Relaxed structures: Pnma Pt2Ge3(100) on I4/mmm MoSi2(101)

4 cells of Pt2Ge3(100) on 6 of MoSi2(101), with [021] along [11-1]; the film is strained by −1.4% and −3.6% in the plane and +2.6% along its normal. The learned potential PET-MAD placed the film on the substrate, for up to three pairs of terminations. DFT then relaxed up to 6 Å on each side of the interface, with the rest of the substrate held and the rest of the film rigid, and the same atoms of each slab alone.

The interface (48 Ge, 24 Mo, 32 Pt and 48 Si atoms), relaxed in r2SCAN+rVV10:
152
Lattice="-3.1979 8.4462 0 -7.9947 -4.2231 0 0 0 40.96" pbc="T T F"
Si -6.395 -1.147 6.635
Si -3.197 -1.147 6.635
Si -7.994 3.076 6.635
Si -4.796 3.076 6.635
Si -1.598 3.076 6.635
Si -3.197 7.3 6.635
Mo -7.993 0.642 7.532
Mo -4.795 0.642 7.532
Mo -1.597 0.642 7.532
Mo -9.592 4.865 7.532
Mo -6.394 4.865 7.532
Mo -3.196 4.865 7.532
Si -7.993 -1.813 8.438
Si -4.795 -1.813 8.438
Si -9.592 2.411 8.438
Si -6.394 2.411 8.438
Si -3.196 2.411 8.438
Si -4.795 6.634 8.438
Si -7.994 -4.218 9.411
Si -9.593 0.005 9.411
Si -6.395 0.005 9.411
Si -3.198 0.005 9.411
Si -7.994 4.228 9.411
Si -4.796 4.228 9.411
Mo -6.396 -2.428 10.432
Mo -7.995 1.795 10.432
Mo -4.797 1.795 10.432
Mo -1.599 1.795 10.432
Mo -6.396 6.018 10.432
Mo -3.198 6.018 10.432
Si -7.995 -0.625 11.403
Si -4.797 -0.625 11.403
Si -1.599 -0.625 11.403
Si -9.594 3.598 11.403
Si -6.396 3.598 11.403
Si -3.198 3.598 11.403
Si -7.996 -3.025 12.377
Si -9.599 1.195 12.374
Si -6.394 1.199 12.381
Si -3.203 1.197 12.386
Si -7.996 5.421 12.376
Si -4.806 5.424 12.386
Mo -6.39 -1.224 13.359
Mo -3.205 -1.216 13.382
Mo -7.994 2.995 13.354
Mo -4.799 2.993 13.371
Mo -1.6 2.995 13.361
Mo -3.202 7.22 13.359
Si -7.977 0.579 14.359
Si -4.801 0.575 14.403
Si -1.603 0.555 14.372
Si -9.582 4.791 14.37
Si -6.41 4.794 14.358
Si -3.205 4.781 14.366
Si -7.992 -1.823 15.287
Si -4.803 -1.825 15.343
Si -9.587 2.354 15.285
Si -3.166 2.364 15.341
Si -6.422 2.404 15.384
Si -4.784 6.602 15.367
Mo -11.154 4.145 16.249
Mo -4.814 4.191 16.231
Mo -6.399 -0.04 16.271
Mo -1.593 4.131 16.256
Mo -8.047 4.151 16.288
Mo -3.128 -0.071 16.361
Si -6.512 -2.47 17.133
Si -8.019 1.683 17.217
Si -1.455 1.693 17.176
Si -4.746 1.853 17.161
Si -6.487 5.908 17.195
Si -3.127 5.908 17.177
Pt -9.702 2.998 18.583
Pt -4.786 0.13 18.703
Pt -3.721 3.871 18.686
Pt -8.277 5.558 18.893
Ge -2.397 -0.252 19.169
Ge -1.55 2.909 19.422
Ge -5.959 4.788 19.601
Ge -7.827 1.693 19.726
Ge -3.078 5.8 20.119
Ge -4.591 2.09 20.184
Ge -10.098 4.627 20.324
Ge -5.841 -1.079 20.434
Pt -8.03 -0.323 21.148
Pt -1.104 1.034 21.136
Pt -5.204 6.617 21.093
Pt -6.566 3.068 21.296
Ge -3.214 1.795 22.241
Ge -8.747 3.92 22.25
Ge -1.998 5.006 22.246
Ge -4.282 -1.351 22.267
Ge -5.208 4.515 22.805
Ge -6.48 1.158 22.88
Ge -7.654 -1.982 22.961
Ge -3.994 7.635 22.96
Pt -5.556 -2.72 24.014
Pt -4.367 0.46 24.012
Pt -9.944 2.573 24.018
Pt -3.18 3.625 23.958
Pt -8.379 0.163 24.214
Pt -1.584 1.218 24.214
Pt -7.18 3.33 24.214
Pt -5.981 6.497 24.214
Ge -7.514 -3.782 25.303
Ge -6.315 -0.614 25.303
Ge -5.115 2.553 25.303
Ge -3.916 5.72 25.303
Ge -2.747 -0.165 25.984
Ge -8.343 1.947 25.984
Ge -1.548 3.003 25.984
Ge -7.144 5.114 25.984
Pt -6.101 -2.497 26.965
Pt -4.902 0.671 26.965
Pt -10.498 2.782 26.965
Pt -3.703 3.838 26.965
Ge -8.176 -1.701 28.017
Ge -1.38 -0.645 28.017
Ge -6.977 1.467 28.017
Ge -5.777 4.634 28.017
Ge -4.777 -1.176 28.604
Ge -3.578 1.991 28.604
Ge -9.174 4.103 28.604
Ge -2.378 5.159 28.604
Pt -8.289 0.15 29.641
Pt -1.493 1.206 29.641
Pt -7.09 3.317 29.641
Pt -5.89 6.485 29.641
Ge -7.317 -3.839 30.646
Ge -6.118 -0.671 30.646
Ge -4.919 2.496 30.646
Ge -3.72 5.663 30.646
Ge -2.901 -0.074 31.358
Ge -8.497 2.038 31.358
Ge -1.702 3.094 31.358
Ge -7.298 5.205 31.358
Pt -6.161 -2.466 32.435
Pt -4.962 0.702 32.435
Pt -10.558 2.813 32.435
Pt -3.762 3.869 32.435
Pt -7.728 -0.062 32.558
Pt -0.932 0.993 32.558
Pt -6.528 3.105 32.558
Pt -5.329 6.272 32.558
Ge -4.263 -1.367 33.744
Ge -9.86 0.745 33.744
Ge -3.064 1.8 33.744
Ge -8.66 3.912 33.744
Ge -7.744 -1.867 34.392
Ge -6.545 1.301 34.392
Ge -5.346 4.468 34.392
Ge -4.146 7.635 34.392

The slab of I4/mmm MoSi2(101) alone (24 Mo and 48 Si atoms), relaxed in r2SCAN+rVV10:
72
Lattice="-3.1979 8.4462 0 -7.9947 -4.2231 0 0 0 24" pbc="T T F"
Si -6.395 -1.147 6.747
Si -3.197 -1.147 6.747
Si -7.994 3.076 6.747
Si -4.796 3.076 6.747
Si -1.598 3.076 6.747
Si -3.197 7.3 6.747
Mo -7.993 0.642 7.643
Mo -4.795 0.642 7.643
Mo -1.597 0.642 7.643
Mo -9.592 4.865 7.643
Mo -6.394 4.865 7.643
Mo -3.196 4.865 7.643
Si -7.993 -1.813 8.549
Si -4.795 -1.813 8.549
Si -9.592 2.411 8.549
Si -6.394 2.411 8.549
Si -3.196 2.411 8.549
Si -4.795 6.634 8.549
Si -7.994 -4.218 9.522
Si -9.593 0.005 9.522
Si -6.395 0.005 9.522
Si -3.198 0.005 9.522
Si -7.994 4.228 9.522
Si -4.796 4.228 9.522
Mo -6.396 -2.428 10.544
Mo -7.995 1.795 10.544
Mo -4.797 1.795 10.544
Mo -1.599 1.795 10.544
Mo -6.396 6.018 10.544
Mo -3.198 6.018 10.544
Si -7.995 -0.625 11.514
Si -4.797 -0.625 11.514
Si -1.599 -0.625 11.514
Si -9.594 3.598 11.514
Si -6.396 3.598 11.514
Si -3.198 3.598 11.514
Si -8 -3.027 12.5
Si -9.599 1.196 12.5
Si -6.401 1.196 12.5
Si -3.203 1.196 12.5
Si -8 5.419 12.5
Si -4.802 5.419 12.5
Mo -6.397 -1.225 13.472
Mo -3.199 -1.225 13.472
Mo -7.996 2.998 13.472
Mo -4.798 2.998 13.472
Mo -1.6 2.998 13.472
Mo -3.199 7.221 13.472
Si -7.992 0.58 14.496
Si -4.795 0.58 14.496
Si -1.597 0.58 14.496
Si -9.591 4.803 14.496
Si -6.393 4.803 14.496
Si -3.196 4.803 14.496
Si -7.996 -1.822 15.472
Si -4.798 -1.822 15.472
Si -9.595 2.401 15.472
Si -6.397 2.401 15.472
Si -3.199 2.401 15.472
Si -4.798 6.625 15.472
Mo -6.4 -0.057 16.377
Mo -3.201 -0.057 16.378
Mo -7.999 4.166 16.378
Mo -4.801 4.166 16.377
Mo -1.603 4.166 16.377
Mo -3.202 8.389 16.377
Si -6.392 -2.513 17.273
Si -7.991 1.711 17.273
Si -4.793 1.711 17.273
Si -1.595 1.711 17.273
Si -6.391 5.934 17.273
Si -3.193 5.934 17.273

The strained slab of Pnma Pt2Ge3(100) alone (48 Ge and 32 Pt atoms), relaxed in r2SCAN+rVV10:
80
Lattice="-3.1979 8.4462 0 -7.9947 -4.2231 0 0 0 28.8" pbc="T T F"
Pt -10.326 2.592 6.565
Pt -3.406 3.765 6.688
Ge -1.405 -0.658 6.891
Ge -5.754 4.538 7.041
Ge -8.134 1.863 7.203
Ge -1.328 2.947 7.578
Ge -5.842 -0.879 7.663
Pt -3.579 -0.118 7.85
Pt -7.806 5.474 7.923
Ge -4.537 2.095 8.016
Ge -10.037 4.531 7.976
Ge -3.284 5.503 8.277
Pt -7.736 0.108 8.929
Pt -1.049 0.909 8.987
Pt -6.695 2.971 8.966
Pt -5.365 6.319 9.108
Ge -4.419 -1.336 10.039
Ge -9.861 0.738 10.106
Ge -3.176 1.845 10.068
Ge -8.809 3.915 10.064
Ge -7.632 -1.914 10.599
Ge -5.277 4.377 10.665
Ge -6.409 1.227 10.751
Ge -4.03 7.578 10.775
Pt -5.588 -2.715 11.839
Pt -9.969 2.552 11.85
Pt -3.177 3.642 11.823
Pt -4.362 0.466 11.858
Pt -8.382 0.159 12.018
Pt -1.586 1.215 12.018
Pt -7.183 3.326 12.018
Pt -5.984 6.494 12.018
Ge -7.516 -3.785 13.107
Ge -6.317 -0.618 13.107
Ge -5.118 2.549 13.107
Ge -3.919 5.717 13.107
Ge -2.749 -0.168 13.788
Ge -8.346 1.943 13.788
Ge -1.55 2.999 13.788
Ge -7.147 5.111 13.788
Pt -6.104 -2.5 14.769
Pt -4.905 0.667 14.769
Pt -10.501 2.779 14.769
Pt -3.705 3.834 14.769
Ge -8.178 -1.704 15.82
Ge -1.383 -0.649 15.82
Ge -6.979 1.463 15.82
Ge -5.78 4.63 15.82
Ge -4.779 -1.179 16.408
Ge -3.58 1.988 16.408
Ge -9.176 4.099 16.408
Ge -2.381 5.155 16.408
Pt -8.291 0.146 17.445
Pt -1.496 1.202 17.445
Pt -7.092 3.314 17.445
Pt -5.893 6.481 17.445
Ge -7.32 -3.842 18.45
Ge -6.12 -0.675 18.45
Ge -4.921 2.493 18.45
Ge -3.722 5.66 18.45
Ge -2.904 -0.077 19.162
Ge -8.5 2.035 19.162
Ge -1.704 3.09 19.162
Ge -7.301 5.202 19.162
Pt -6.163 -2.469 20.239
Pt -4.964 0.698 20.239
Pt -10.56 2.81 20.239
Pt -3.765 3.865 20.239
Pt -7.73 -0.066 20.362
Pt -0.935 0.99 20.362
Pt -6.531 3.101 20.362
Pt -5.332 6.269 20.362
Ge -4.266 -1.37 21.548
Ge -9.862 0.741 21.548
Ge -3.066 1.797 21.548
Ge -8.663 3.908 21.548
Ge -7.746 -1.87 22.195
Ge -6.547 1.297 22.195
Ge -5.348 4.464 22.195
Ge -4.149 7.632 22.195

The interface (48 Ge, 24 Mo, 32 Pt and 48 Si atoms), relaxed in r2SCAN+rVV10:
152
Lattice="-3.1979 8.4462 0 -7.9947 -4.2231 0 0 0 40.96" pbc="T T F"
Si -6.395 -1.147 6.662
Si -3.197 -1.147 6.662
Si -7.994 3.076 6.662
Si -4.796 3.076 6.662
Si -1.598 3.076 6.662
Si -3.197 7.3 6.662
Mo -7.993 0.642 7.559
Mo -4.795 0.642 7.559
Mo -1.597 0.642 7.559
Mo -9.592 4.865 7.559
Mo -6.394 4.865 7.559
Mo -3.196 4.865 7.559
Si -7.993 -1.813 8.464
Si -4.795 -1.813 8.464
Si -9.592 2.411 8.464
Si -6.394 2.411 8.464
Si -3.196 2.411 8.464
Si -4.795 6.634 8.464
Si -7.994 -4.218 9.438
Si -9.593 0.005 9.438
Si -6.395 0.005 9.438
Si -3.198 0.005 9.438
Si -7.994 4.228 9.438
Si -4.796 4.228 9.438
Mo -6.396 -2.428 10.459
Mo -7.995 1.795 10.459
Mo -4.797 1.795 10.459
Mo -1.599 1.795 10.459
Mo -6.396 6.018 10.459
Mo -3.198 6.018 10.459
Si -7.995 -0.625 11.43
Si -4.797 -0.625 11.43
Si -1.599 -0.625 11.43
Si -9.594 3.598 11.43
Si -6.396 3.598 11.43
Si -3.198 3.598 11.43
Si -7.997 -3.019 12.405
Si -9.603 1.202 12.41
Si -6.397 1.204 12.405
Si -3.199 1.204 12.412
Si -7.998 5.424 12.406
Si -4.803 5.426 12.408
Mo -6.391 -1.222 13.391
Mo -3.2 -1.223 13.395
Mo -7.999 2.999 13.388
Mo -4.799 3.003 13.399
Mo -1.602 3.002 13.395
Mo -3.202 7.225 13.39
Si -7.992 0.572 14.394
Si -4.798 0.575 14.404
Si -1.594 0.589 14.409
Si -9.59 4.798 14.392
Si -6.4 4.797 14.398
Si -3.216 4.793 14.4
Si -7.935 -1.816 15.344
Si -4.782 -1.829 15.361
Si -9.63 2.387 15.351
Si -6.392 2.394 15.354
Si -3.219 2.393 15.374
Si -4.784 6.642 15.351
Mo -6.378 -0.018 16.319
Mo -3.18 -0.003 16.326
Mo -8.031 4.142 16.287
Mo -11.163 4.203 16.287
Mo -4.827 4.171 16.334
Mo -1.629 4.178 16.314
Si -8.016 1.654 17.056
Si -1.49 1.767 17.1
Si -6.396 5.915 17.14
Si -4.833 1.71 17.214
Si -3.317 5.96 17.215
Si -6.329 -2.451 17.267
Ge -2.961 0.673 18.84
Ge -8.42 3.261 18.846
Ge -1.69 4.077 18.842
Ge -4.417 -2.128 19.098
Ge -4.995 3.444 19.099
Ge -6.282 0.491 19.163
Ge -7.542 -2.736 19.453
Ge -3.899 6.696 19.496
Pt -9.691 1.8 20.537
Pt -2.982 2.653 20.466
Pt -8.102 -0.634 20.705
Pt -4.244 -0.308 20.709
Pt -6.87 2.531 20.694
Pt -8.645 4.819 20.745
Pt -1.352 0.308 20.771
Pt -5.772 5.508 20.79
Ge -3.612 4.791 21.69
Ge -6.135 -1.467 21.875
Ge -4.92 1.767 21.904
Ge -10.575 3.755 21.928
Ge -2.533 -1.113 22.512
Ge -8.071 1.144 22.499
Ge -1.303 2.172 22.48
Ge -6.913 4.221 22.59
Pt -4.671 -0.212 23.527
Pt -10.274 1.861 23.51
Pt -3.454 2.985 23.503
Pt -9.076 5.074 23.541
Ge -7.947 -2.6 24.56
Ge -6.747 0.567 24.56
Ge -5.548 3.734 24.56
Ge -4.349 6.902 24.56
Ge -4.55 -2.073 25.149
Ge -3.351 1.095 25.149
Ge -8.948 3.206 25.149
Ge -2.152 4.262 25.149
Pt -8.062 -0.732 26.199
Pt -1.267 0.323 26.199
Pt -6.863 2.435 26.199
Pt -5.664 5.602 26.199
Ge -5.893 -1.527 27.184
Ge -4.694 1.64 27.184
Ge -10.29 3.752 27.184
Ge -3.494 4.807 27.184
Ge -2.675 -0.945 27.861
Ge -8.271 1.167 27.861
Ge -1.475 2.222 27.861
Ge -7.072 4.334 27.861
Pt -4.738 -0.163 28.951
Pt -3.538 3.004 28.951
Pt -9.135 5.116 28.951
Pt -2.339 6.172 28.951
Pt -7.522 -0.933 29.157
Pt -0.727 0.123 29.157
Pt -6.323 2.235 29.157
Pt -5.124 5.402 29.157
Ge -2.803 0.914 30.241
Ge -8.4 3.025 30.241
Ge -1.604 4.081 30.241
Ge -7.201 6.193 30.241
Ge -7.547 -2.733 30.921
Ge -6.348 0.434 30.921
Ge -5.149 3.601 30.921
Ge -3.949 6.769 30.921
Pt -4.197 -0.372 31.919
Pt -9.793 1.74 31.919
Pt -2.998 2.796 31.919
Pt -8.594 4.907 31.919
Ge -7.703 0.952 32.935
Ge -0.908 2.007 32.935
Ge -6.504 4.119 32.935
Ge -5.305 7.286 32.935
Ge -5.337 -1.751 33.716
Ge -4.138 1.416 33.716
Ge -9.734 3.528 33.716
Ge -2.938 4.584 33.716
Pt -7.503 -0.933 34.346
Pt -0.708 0.122 34.346
Pt -6.304 2.234 34.346
Pt -5.105 5.401 34.346

The strained slab of Pnma Pt2Ge3(100) alone (48 Ge and 32 Pt atoms), relaxed in r2SCAN+rVV10:
80
Lattice="-3.1979 8.4462 0 -7.9947 -4.2231 0 0 0 28.8" pbc="T T F"
Ge -4.179 -2.18 6.591
Ge -2.98 0.987 6.591
Ge -8.576 3.098 6.591
Ge -1.781 4.154 6.591
Ge -7.456 -2.755 7.317
Ge -6.257 0.412 7.317
Ge -5.058 3.58 7.317
Ge -3.859 6.747 7.317
Pt -4.111 -0.394 8.423
Pt -9.708 1.717 8.423
Pt -2.912 2.773 8.423
Pt -8.509 4.885 8.423
Pt -8.169 -0.674 8.557
Pt -1.373 0.381 8.557
Pt -6.97 2.493 8.557
Pt -5.77 5.66 8.557
Ge -6.097 -1.455 9.652
Ge -4.897 1.713 9.652
Ge -10.494 3.824 9.652
Ge -3.698 4.88 9.652
Ge -2.537 -0.989 10.358
Ge -8.133 1.123 10.358
Ge -1.338 2.178 10.358
Ge -6.934 4.29 10.358
Pt -4.697 -0.176 11.365
Pt -10.294 1.936 11.365
Pt -3.498 2.991 11.365
Pt -9.095 5.103 11.365
Ge -7.966 -2.565 12.4
Ge -6.767 0.602 12.4
Ge -5.567 3.769 12.4
Ge -4.368 6.936 12.4
Ge -4.57 -2.038 12.989
Ge -3.37 1.13 12.989
Ge -8.967 3.241 12.989
Ge -2.171 4.297 12.989
Pt -8.082 -0.698 14.04
Pt -1.286 0.358 14.04
Pt -6.882 2.47 14.04
Pt -5.683 5.637 14.04
Ge -5.912 -1.492 15.025
Ge -4.713 1.675 15.025
Ge -10.309 3.786 15.025
Ge -3.514 4.842 15.025
Ge -2.694 -0.91 15.702
Ge -8.29 1.201 15.702
Ge -1.495 2.257 15.702
Ge -7.091 4.369 15.702
Pt -4.757 -0.128 16.791
Pt -3.558 3.039 16.791
Pt -9.154 5.151 16.791
Pt -2.358 6.207 16.791
Pt -7.541 -0.898 16.998
Pt -0.746 0.158 16.998
Pt -6.342 2.269 16.998
Pt -5.143 5.437 16.998
Ge -2.823 0.949 18.082
Ge -8.419 3.06 18.082
Ge -1.623 4.116 18.082
Ge -7.22 6.228 18.082
Ge -7.566 -2.699 18.762
Ge -6.367 0.469 18.762
Ge -5.168 3.636 18.762
Ge -3.969 6.803 18.762
Pt -4.216 -0.337 19.76
Pt -9.813 1.775 19.76
Pt -3.017 2.83 19.76
Pt -8.614 4.942 19.76
Ge -7.722 0.986 20.775
Ge -0.927 2.042 20.775
Ge -6.523 4.154 20.775
Ge -5.324 7.321 20.775
Ge -5.356 -1.716 21.557
Ge -4.157 1.451 21.557
Ge -9.753 3.563 21.557
Ge -2.958 4.618 21.557
Pt -7.522 -0.899 22.187
Pt -0.727 0.157 22.187
Pt -6.323 2.269 22.187
Pt -5.124 5.436 22.187
